Relaxed crystal structures

IrCuSi2 (P-6m2), relaxed in r2SCAN:
{"group": "P-6m2", "cell": {"a": 3.667, "c": 5.047}, "sites": [["Ir", "1a", 0, 0, 0], ["Cu", "1b", 0, 0, 0.5], ["Si", "2h", "1/3", "2/3", 0.2497]]}

IrCuSi2 (P21/m), relaxed in r2SCAN:
{"group": "P2_1/m", "cell": {"a": 5.262, "b": 3.533, "c": 6.018, "beta": 88.93}, "sites": [["Ir", "2e", 0.0038, 0.25, 0.1992], ["Cu", "2e", 0.5056, 0.25, 0.3112], ["Si", "2e", 0.1676, 0.25, 0.5777], ["Si", "2e", 0.6828, 0.25, 0.9252]]}

IrCuSi2 (Pmn21), relaxed in r2SCAN:
{"group": "Pmn2_1", "cell": {"a": 3.544, "b": 5.305, "c": 5.892}, "sites": [["Ir", "2a", 0, 0.7498, 0.195], ["Cu", "2a", 0, 0.2571, 0.315], ["Si", "2a", 0, 0.9343, 0.5868], ["Si", "2a", 0, 0.4212, 0.9206]]}

IrCuSi2 (Pmc21), relaxed in r2SCAN:
{"group": "Pmc2_1", "cell": {"a": 3.474, "b": 5.889, "c": 5.401}, "sites": [["Ir", "2a", 0, 0.9334, 0.005], ["Cu", "2b", 0.5, 0.5531, 0.9979], ["Si", "2a", 0, 0.3244, 0.1687], ["Si", "2b", 0.5, 0.1695, 0.8254]]}

IrCuSi2 (C2/m), relaxed in r2SCAN:
{"group": "C2/m", "cell": {"a": 11.072, "b": 3.724, "c": 5.893, "beta": 96.09}, "sites": [["Ir", "4i", 0.2397, 0.5, 0.1925], ["Cu", "4i", 0.0105, 0.5, 0.2888], ["Si", "4i", 0.1812, 0.5, 0.5767], ["Si", "4i", 0.104, 0, 0.0526]]}

IrCuSi2 (P-3m1), relaxed in r2SCAN:
{"group": "P-3m1", "cell": {"a": 4.011, "c": 81.653}, "sites": [["Ir", "2d", "2/3", "1/3", 0.0201], ["Ir", "2c", 0, 0, 0.0603], ["Ir", "2d", "1/3", "2/3", 0.1005], ["Ir", "2d", "2/3", "1/3", 0.1406], ["Ir", "2c", 0, 0, 0.1808], ["Ir", "2d", "1/3", "2/3", 0.2209], ["Ir", "2d", "2/3", "1/3", 0.2611], ["Ir", "2c", 0, 0, 0.3013], ["Ir", "2d", "1/3", "2/3", 0.3418], ["Ir", "2d", "2/3", "1/3", 0.3827], ["Si", "2d", "1/3", "2/3", 0.01], ["Si", "2c", 0, 0, 0.0302], ["Si", "2d", "2/3", "1/3", 0.0502], ["Si", "2d", "1/3", "2/3", 0.0703], ["Si", "2c", 0, 0, 0.0904], ["Si", "2d", "2/3", "1/3", 0.1105], ["Si", "2d", "1/3", "2/3", 0.1306], ["Si", "2c", 0, 0, 0.1507], ["Si", "2d", "2/3", "1/3", 0.1707], ["Si", "2d", "1/3", "2/3", 0.1908], ["Si", "2c", 0, 0, 0.2109], ["Si", "2d", "2/3", "1/3", 0.231], ["Si", "2d", "1/3", "2/3", 0.2511], ["Si", "2c", 0, 0, 0.2712], ["Si", "2d", "2/3", "1/3", 0.2913], ["Si", "2d", "1/3", "2/3", 0.3115], ["Si", "2c", 0, 0, 0.3313], ["Si", "2d", "2/3", "1/3", 0.3524], ["Si", "2d", "1/3", "2/3", 0.371], ["Si", "2c", 0, 0, 0.3933], ["Cu", "2d", "1/3", "2/3", 0.4035], ["Cu", "2d", "2/3", "1/3", 0.4152], ["Cu", "2c", 0, 0, 0.4238], ["Cu", "2d", "1/3", "2/3", 0.4344], ["Cu", "2d", "2/3", "1/3", 0.445], ["Cu", "2c", 0, 0, 0.4544], ["Cu", "2d", "1/3", "2/3", 0.4648], ["Cu", "2d", "2/3", "1/3", 0.4749], ["Cu", "2c", 0, 0, 0.4848], ["Cu", "2d", "1/3", "2/3", 0.495]]}

IrCuSi2 (C2/m), relaxed in r2SCAN:
{"group": "C2/m", "cell": {"a": 7.239, "b": 4.026, "c": 77.465, "beta": 89.86}, "sites": [["Ir", "4i", 0.8533, 0, 0.0569], ["Ir", "4i", 0.6733, 0, 0.0212], ["Ir", "4i", 0.3795, 0, 0.1349], ["Ir", "4i", 0.1998, 0, 0.0993], ["Ir", "4i", 0.9054, 0, 0.213], ["Ir", "4i", 0.7259, 0, 0.1773], ["Ir", "4i", 0.4301, 0, 0.2908], ["Ir", "4i", 0.2508, 0, 0.2553], ["Ir", "4i", -0.0457, 0, 0.3678], ["Ir", "4i", 0.7713, 0, 0.3331], ["Si", "4i", 0.5294, 0, 0.0502], ["Si", "4i", -0.0028, 0, 0.0278], ["Si", "4i", 0.0556, 0, 0.1283], ["Si", "4i", 0.5238, 0, 0.1059], ["Si", "4i", 0.5815, 0, 0.2064], ["Si", "4i", 0.0499, 0, 0.184], ["Si", "4i", 0.1058, 0, 0.2844], ["Si", "4i", 0.5751, 0, 0.262], ["Si", "4i", 0.6279, 0, 0.363], ["Si", "4i", 0.0977, 0, 0.3402], ["Si", "4i", 0.1855, 0, 0.0679], ["Si", "4i", 0.3411, 0, 0.0102], ["Si", "4i", 0.7117, 0, 0.146], ["Si", "4i", 0.8677, 0, 0.0882], ["Si", "4i", 0.2376, 0, 0.224], ["Si", "4i", 0.394, 0, 0.1663], ["Si", "4i", 0.7614, 0, 0.3021], ["Si", "4i", -0.0807, 0, 0.2443], ["Si", "4i", 0.2753, 0, 0.3823], ["Si", "4i", 0.4415, 0, 0.3225], ["Cu", "4i", 0.9333, 0, 0.4007], ["Cu", "4i", 0.2598, 0, 0.4121], ["Cu", "4i", 0.5847, 0, 0.4211], ["Cu", "4i", 0.9075, 0, 0.4319], ["Cu", "4i", 0.2279, 0, 0.4429], ["Cu", "4i", 0.5512, 0, 0.4529], ["Cu", "4i", 0.8731, 0, 0.4634], ["Cu", "4i", 0.1948, 0, 0.474], ["Cu", "4i", 0.5173, 0, 0.4843], ["Cu", "4i", 0.8386, 0, 0.4947]]}

IrCuSi2 (P21/m), relaxed in r2SCAN:
{"group": "P2_1/m", "cell": {"a": 10.025, "b": 3.872, "c": 5.93, "beta": 97.63}, "sites": [["Ir", "2e", 0.104, 0.25, 0.2784], ["Ir", "2e", 0.291, 0.75, 0.8274], ["Si", "2e", 0.0955, 0.75, 0.0165], ["Si", "2e", 0.1021, 0.75, 0.5361], ["Si", "2e", 0.3054, 0.25, 0.0891], ["Si", "2e", 0.2983, 0.25, 0.57], ["Cu", "2e", 0.4954, 0.25, 0.3868], ["Cu", "2e", 0.4992, 0.25, 0.8592]]}

IrCuSi2 (C2/m), relaxed in r2SCAN:
{"group": "C2/m", "cell": {"a": 7.304, "b": 3.998, "c": 76.678, "beta": 93.67}, "sites": [["Ir", "4i", 0.1017, 0, 0.0181], ["Ir", "4i", 0.4763, 0, 0.061], ["Ir", "4i", 0.6796, 0, 0.0971], ["Ir", "4i", 0.0541, 0, 0.14], ["Ir", "4i", 0.2572, 0, 0.1761], ["Ir", "4i", 0.6316, 0, 0.219], ["Ir", "4i", 0.8346, 0, 0.255], ["Ir", "4i", 0.2085, 0, 0.2979], ["Ir", "4i", 0.4117, 0, 0.3337], ["Ir", "4i", 0.7869, 0, 0.3765], ["Si", "4i", 0.7751, 0, 0.0113], ["Si", "4i", 0.803, 0, 0.0677], ["Si", "4i", 0.353, 0, 0.0904], ["Si", "4i", 0.3807, 0, 0.1467], ["Si", "4i", 0.9306, 0, 0.1694], ["Si", "4i", 0.9584, 0, 0.2257], ["Si", "4i", 0.508, 0, 0.2484], ["Si", "4i", 0.5357, 0, 0.3048], ["Si", "4i", 0.0856, 0, 0.3276], ["Si", "4i", 0.1021, 0, 0.3882], ["Si", "4i", 0.4407, 0, 0.0292], ["Si", "4i", 0.1374, 0, 0.0498], ["Si", "4i", 1.0185, 0, 0.1083], ["Si", "4i", 0.7152, 0, 0.1288], ["Si", "4i", 0.5961, 0, 0.1873], ["Si", "4i", 0.2929, 0, 0.2078], ["Si", "4i", 0.1736, 0, 0.2663], ["Si", "4i", 0.8706, 0, 0.2869], ["Si", "4i", 0.7522, 0, 0.3458], ["Si", "4i", 0.4508, 0, 0.366], ["Cu", "4i", 0.4033, 0, 0.4003], ["Cu", "4i", 0.7278, 0, 0.4107], ["Cu", "4i", 0.0565, 0, 0.42], ["Cu", "4i", 0.3865, 0, 0.432], ["Cu", "4i", 0.712, 0, 0.4421], ["Cu", "4i", 0.0372, 0, 0.4523], ["Cu", "4i", 0.3624, 0, 0.4634], ["Cu", "4i", 0.6871, 0, 0.4736], ["Cu", "4i", 0.0126, 0, 0.4842], ["Cu", "4i", 0.3372, 0, 0.4948]]}

IrCuSi2 (P21), relaxed in r2SCAN:
{"group": "P2_1", "cell": {"a": 5.457, "b": 4.311, "c": 4.589, "beta": 99.94}, "sites": [["Ir", "2a", 0.1709, 0.14, 0.9206], ["Cu", "2a", 0.658, 0.3876, 0.5566], ["Si", "2a", 0.833, 0.8845, 0.5835], ["Si", "2a", 0.3723, 0.6412, 0.903]]}

IrCuSi2 (C2/c), relaxed in r2SCAN:
{"group": "C2/c", "cell": {"a": 17.299, "b": 4.204, "c": 12.576, "beta": 97.06}, "sites": [["Ir", "8f", 0.0906, 0.1095, 0.3629], ["Ir", "8f", 0.0995, 0.391, 0.5887], ["Cu", "8f", 0.2391, 0.1491, 0.6918], ["Cu", "8f", 0.2374, 0.1348, 0.8988], ["Si", "8f", 0.038, 0.3962, 0.9196], ["Si", "8f", 0.0514, 0.1078, 0.1721], ["Si", "8f", 0.1381, 0.3986, 0.7802], ["Si", "8f", 0.1559, 0.0918, 0.0361]]}

IrCuSi2 (C2/c), relaxed in PBEsol:
{"group": "C2/c", "cell": {"a": 17.228, "b": 4.201, "c": 12.521, "beta": 97.07}, "sites": [["Ir", "8f", 0.0911, 0.1132, 0.3633], ["Ir", "8f", 0.1001, 0.3903, 0.5882], ["Cu", "8f", 0.2385, 0.1414, 0.6922], ["Cu", "8f", 0.2381, 0.1255, 0.8981], ["Si", "8f", 0.0378, 0.3919, 0.9198], ["Si", "8f", 0.0517, 0.1098, 0.1717], ["Si", "8f", 0.1383, 0.3956, 0.7805], ["Si", "8f", 0.1569, 0.0921, 0.0356]]}
